Relaxed structures from a DFT study of Mo(N(CH3)2)3 adsorbed on Si-terminated Mo5Si3(110)

They can include metastable forms and reference structures, such as a clean host or a free molecule. Learned potentials proposed many of the starting structures, and made any amorphous part.

A slab (C6H18Mo51N3Si40), relaxed in rev-vdW-DF2 with the first 35 atoms held:
118
Lattice="14.0363 0 0 -6.6495 11.9353 0 0 0 25" pbc="T T F"
Si 1.071 0.597 6
Si 3.213 1.79 6
Si 5.356 2.984 6
Si 7.498 4.177 6
Si 9.64 5.371 6
Si -2.254 6.564 6
Si -0.111 7.758 6
Si 2.031 8.951 6
Si 4.173 10.145 6
Si 6.316 11.339 6
Mo 5.286 0.589 7.01
Mo 10.893 0.604 7.01
Mo 1.141 2.991 7.01
Mo 9.571 2.977 7.01
Mo -0.181 5.364 7.01
Mo 5.425 5.378 7.01
Mo -4.326 7.765 7.01
Mo 4.104 7.751 7.01
Mo -5.648 10.138 7.01
Mo -0.042 10.152 7.01
Si 8.089 0.597 7.129
Si -1.662 2.984 7.129
Si 2.622 5.371 7.129
Si 6.907 7.758 7.129
Si -2.845 10.145 7.129
Mo 2.634 0.311 8.058
Mo -0.491 0.882 8.058
Mo 6.918 2.699 8.058
Mo 3.793 3.269 8.058
Mo -2.833 5.086 8.058
Mo 8.078 5.656 8.058
Mo 1.451 7.473 8.058
Mo -1.674 8.043 8.058
Mo 5.736 9.86 8.058
Mo 2.611 10.43 8.058
Mo 7.037 0.01 9.412
Mo 9.152 1.176 9.42
Si 4.839 1.391 9.37
Si 1.593 2.192 9.379
Mo 11.324 2.397 9.425
Si 9.134 3.785 9.377
Si 5.866 4.572 9.378
Mo 1.562 4.779 9.443
Mo 3.683 5.959 9.445
Si -0.598 6.164 9.406
Si 10.151 6.953 9.376
Mo 7.958 8.339 9.426
Si 3.642 8.528 9.403
Si 0.409 9.346 9.363
Mo -3.901 9.552 9.42
Mo -1.79 10.725 9.412
Si 7.928 10.935 9.377
Si 4.703 11.736 9.378
Mo -0.603 3.575 9.458
Mo 5.844 7.171 9.455
Mo 2.643 0.264 10.701
Mo -0.477 0.911 10.746
Mo 6.955 2.666 10.7
Mo -2.774 5.082 10.727
Mo 8.048 5.665 10.742
Mo -1.688 8.052 10.701
Mo 5.709 9.808 10.73
Mo 2.609 10.446 10.705
Mo 3.8 3.254 10.755
Mo 1.429 7.509 10.752
Mo 5.301 0.562 11.708
Mo 10.905 0.621 11.721
Mo 9.596 2.969 11.717
Mo 9.686 7.762 11.721
Mo 8.381 10.112 11.719
Mo -0.069 10.201 11.698
Si 8.109 0.597 11.825
Mo 1.165 2.911 11.8
Si -1.663 2.984 11.822
Mo 5.472 5.314 11.792
Si 2.619 5.369 11.754
Si 6.904 7.755 11.825
Si -2.853 10.127 11.824
Mo 4.068 7.726 11.944
Mo -0.139 5.377 11.951
Si 9.656 5.354 12.741
Si -2.296 6.616 12.731
Si 4.15 10.209 12.732
Si 6.32 11.318 12.741
Si 1.117 0.508 12.783
Si 3.262 1.671 12.756
Si 5.432 2.881 12.755
Si 7.544 4.102 12.777
Si -0.179 7.921 12.81
Si 1.925 9.094 12.816
H 1.867 3.621 13.645
H 4.501 5.099 13.651
Mo 1.842 6.762 13.782
N 0.38 5.093 14.075
N 4.02 7.141 14.064
H 0.217 2.976 14.187
C 0.97 3.786 14.301
C 4.797 5.941 14.331
H 5.886 6.147 14.277
H -1.485 4.537 14.936
H 5.469 8.406 14.972
C -0.659 5.25 15.116
H -1.062 6.269 15.119
C 4.415 8.104 15.116
H 3.783 8.999 15.091
H 1.407 3.654 15.313
H 4.608 5.501 15.333
H 0.775 9.06 15.565
N 1.627 7.136 15.75
H -0.234 5.034 16.111
H 4.326 7.635 16.111
C 1.101 8.354 16.338
H 2.446 5.279 16.355
C 2.056 6.214 16.782
H 0.235 8.127 16.993
H 1.864 8.851 16.973
H 2.855 6.658 17.411
H 1.226 5.96 17.472

A slab (C6H18Mo51N3Si40), relaxed in rev-vdW-DF2 with the first 35 atoms held:
118
Lattice="14.0363 0 0 -6.6495 11.9353 0 0 0 25" pbc="T T F"
Si 1.071 0.597 6
Si 3.213 1.79 6
Si 5.356 2.984 6
Si 7.498 4.177 6
Si 9.64 5.371 6
Si -2.254 6.564 6
Si -0.111 7.758 6
Si 2.031 8.951 6
Si 4.173 10.145 6
Si 6.316 11.339 6
Mo 5.286 0.589 7.01
Mo 10.893 0.604 7.01
Mo 1.141 2.991 7.01
Mo 9.571 2.977 7.01
Mo -0.181 5.364 7.01
Mo 5.425 5.378 7.01
Mo -4.326 7.765 7.01
Mo 4.104 7.751 7.01
Mo -5.648 10.138 7.01
Mo -0.042 10.152 7.01
Si 8.089 0.597 7.129
Si -1.662 2.984 7.129
Si 2.622 5.371 7.129
Si 6.907 7.758 7.129
Si -2.845 10.145 7.129
Mo 2.634 0.311 8.058
Mo -0.491 0.882 8.058
Mo 6.918 2.699 8.058
Mo 3.793 3.269 8.058
Mo -2.833 5.086 8.058
Mo 8.078 5.656 8.058
Mo 1.451 7.473 8.058
Mo -1.674 8.043 8.058
Mo 5.736 9.86 8.058
Mo 2.611 10.43 8.058
Mo 7.034 0.005 9.419
Mo 9.149 1.172 9.421
Si 4.835 1.392 9.374
Si 1.591 2.183 9.376
Mo 11.322 2.395 9.421
Mo -0.611 3.569 9.425
Si 9.117 3.774 9.375
Si 5.868 4.57 9.375
Mo 1.565 4.777 9.428
Si -0.621 6.173 9.393
Si -3.878 6.961 9.378
Mo 5.848 7.167 9.448
Mo 7.96 8.34 9.425
Si 3.656 8.531 9.402
Si 0.4 9.343 9.365
Mo -3.901 9.554 9.426
Mo -1.8 10.727 9.418
Si 7.929 10.935 9.382
Si 4.697 11.729 9.376
Mo 3.676 5.955 9.479
Mo 2.638 0.269 10.716
Mo -0.5 0.907 10.736
Mo 6.943 2.664 10.707
Mo 3.796 3.281 10.74
Mo -2.813 5.052 10.707
Mo 8.048 5.662 10.743
Mo 1.464 7.5 10.724
Mo -1.69 8.067 10.745
Mo 5.717 9.818 10.738
Mo 2.615 10.441 10.701
Mo 5.286 0.555 11.715
Mo 10.901 0.635 11.717
Mo 1.123 2.977 11.726
Mo 9.591 2.958 11.719
Mo 9.687 7.752 11.727
Mo 8.389 10.131 11.734
Mo -0.069 10.17 11.701
Si 8.094 0.582 11.823
Si -1.637 2.998 11.84
Si 2.569 5.347 11.832
Mo 5.482 5.326 11.789
Mo -0.161 5.36 11.766
Si 6.92 7.768 11.808
Si -2.854 10.13 11.839
Mo 4.087 7.753 11.948
Si 3.214 1.764 12.735
Si -2.288 6.508 12.693
Si 4.153 10.232 12.738
Si 6.325 11.331 12.748
Si 1.082 0.582 12.766
Si 5.404 2.893 12.757
Si 7.537 4.089 12.777
Si 9.638 5.347 12.751
Si 1.954 9.066 12.784
Si -0.173 7.81 12.864
H 4.796 5.193 13.719
Mo 2.026 6.769 13.819
N 4.137 7.202 14.066
H 6.095 6.4 14.275
C 5.036 6.094 14.353
H 2.774 3.961 14.476
N -0.016 7.676 14.714
H 0.546 9.727 14.922
H -0.801 5.719 15.035
H 5.368 8.589 15.117
H 3.629 9.001 15.108
C 4.345 8.173 15.166
H 4.886 5.667 15.364
H -1.923 7.057 15.446
C 2.518 4.294 15.49
N 2.07 5.678 15.496
C -0.868 6.726 15.462
C -0.011 8.953 15.463
H -1.049 9.308 15.602
H 1.711 3.631 15.858
H 3.397 4.14 16.149
H 4.224 7.661 16.138
H -0.546 6.692 16.512
H 0.443 8.814 16.457
C 1.907 6.14 16.86
H 1.615 7.197 16.898
H 1.153 5.539 17.407
H 2.858 6.033 17.421

A slab (C6H18Mo51N3Si40), relaxed in rev-vdW-DF2 with the first 35 atoms held:
118
Lattice="14.0363 0 0 -6.6495 11.9353 0 0 0 25" pbc="T T F"
Si 1.071 0.597 6
Si 3.213 1.79 6
Si 5.356 2.984 6
Si 7.498 4.177 6
Si 9.64 5.371 6
Si -2.254 6.564 6
Si -0.111 7.758 6
Si 2.031 8.951 6
Si 4.173 10.145 6
Si 6.316 11.339 6
Mo 5.286 0.589 7.01
Mo 10.893 0.604 7.01
Mo 1.141 2.991 7.01
Mo 9.571 2.977 7.01
Mo -0.181 5.364 7.01
Mo 5.425 5.378 7.01
Mo -4.326 7.765 7.01
Mo 4.104 7.751 7.01
Mo -5.648 10.138 7.01
Mo -0.042 10.152 7.01
Si 8.089 0.597 7.129
Si -1.662 2.984 7.129
Si 2.622 5.371 7.129
Si 6.907 7.758 7.129
Si -2.845 10.145 7.129
Mo 2.634 0.311 8.058
Mo -0.491 0.882 8.058
Mo 6.918 2.699 8.058
Mo 3.793 3.269 8.058
Mo -2.833 5.086 8.058
Mo 8.078 5.656 8.058
Mo 1.451 7.473 8.058
Mo -1.674 8.043 8.058
Mo 5.736 9.86 8.058
Mo 2.611 10.43 8.058
Mo 7.03 0.022 9.422
Mo 9.145 1.189 9.419
Si 4.832 1.4 9.376
Si 1.6 2.194 9.382
Mo 11.329 2.402 9.418
Mo -0.606 3.575 9.426
Si 9.129 3.786 9.365
Si 5.873 4.599 9.402
Mo 1.569 4.789 9.425
Mo 3.681 5.961 9.448
Si -0.629 6.168 9.378
Si 10.15 6.956 9.392
Mo 7.964 8.351 9.429
Si 3.661 8.558 9.375
Si 0.412 9.355 9.375
Mo -3.897 9.56 9.424
Mo -1.792 10.734 9.421
Si -6.098 10.945 9.376
Si 4.694 11.737 9.374
Mo 5.853 7.174 9.479
Mo 2.642 0.286 10.736
Mo -0.496 0.924 10.716
Mo 6.914 2.688 10.701
Mo 3.812 3.31 10.738
Mo -2.818 5.062 10.745
Mo 8.064 5.629 10.726
Mo 1.481 7.467 10.743
Mo -1.695 8.077 10.707
Mo 5.733 9.847 10.739
Mo 2.587 10.465 10.707
Mo 5.278 0.558 11.717
Mo 10.892 0.638 11.716
Mo 1.14 2.998 11.734
Mo 9.598 2.959 11.702
Mo -0.159 5.377 11.727
Mo -5.63 10.152 11.726
Mo -0.062 10.171 11.719
Si 8.084 0.612 11.823
Si -1.654 2.998 11.839
Si 2.609 5.36 11.808
Mo 4.048 7.803 11.788
Si 6.958 7.782 11.833
Mo 9.69 7.771 11.763
Si -2.87 10.132 11.839
Mo 5.44 5.374 11.95
Si 3.203 1.797 12.748
Si 5.376 2.895 12.737
Si -2.22 6.62 12.693
Si 6.315 11.365 12.735
Si 1.06 0.612 12.766
Si 7.575 4.062 12.784
Si -0.109 7.782 12.751
Si 1.993 9.038 12.776
Si 4.127 10.234 12.758
Si 9.698 5.323 12.863
H 4.712 7.921 13.731
Mo 7.492 6.358 13.82
N 5.385 5.916 14.07
H 3.423 6.707 14.286
C 4.481 7.018 14.363
H 6.714 9.158 14.465
N 9.536 5.465 14.712
H 8.985 3.412 14.926
H -3.723 7.426 15.026
H 5.904 4.117 15.108
H 4.163 4.52 15.121
C 5.184 4.941 15.169
H -2.597 6.094 15.444
H 4.631 7.441 15.376
C 9.538 4.19 15.465
C 10.384 6.421 15.457
N 7.44 7.455 15.493
C 6.98 8.834 15.48
H 10.577 3.841 15.606
H 7.783 9.508 15.838
H 5.304 5.451 16.141
H 6.103 8.985 16.144
H 9.083 4.329 16.459
H 10.06 6.458 16.507
H 7.907 5.947 16.901
C 7.609 7.001 16.859
H 6.657 7.104 17.42
H 8.359 7.61 17.401
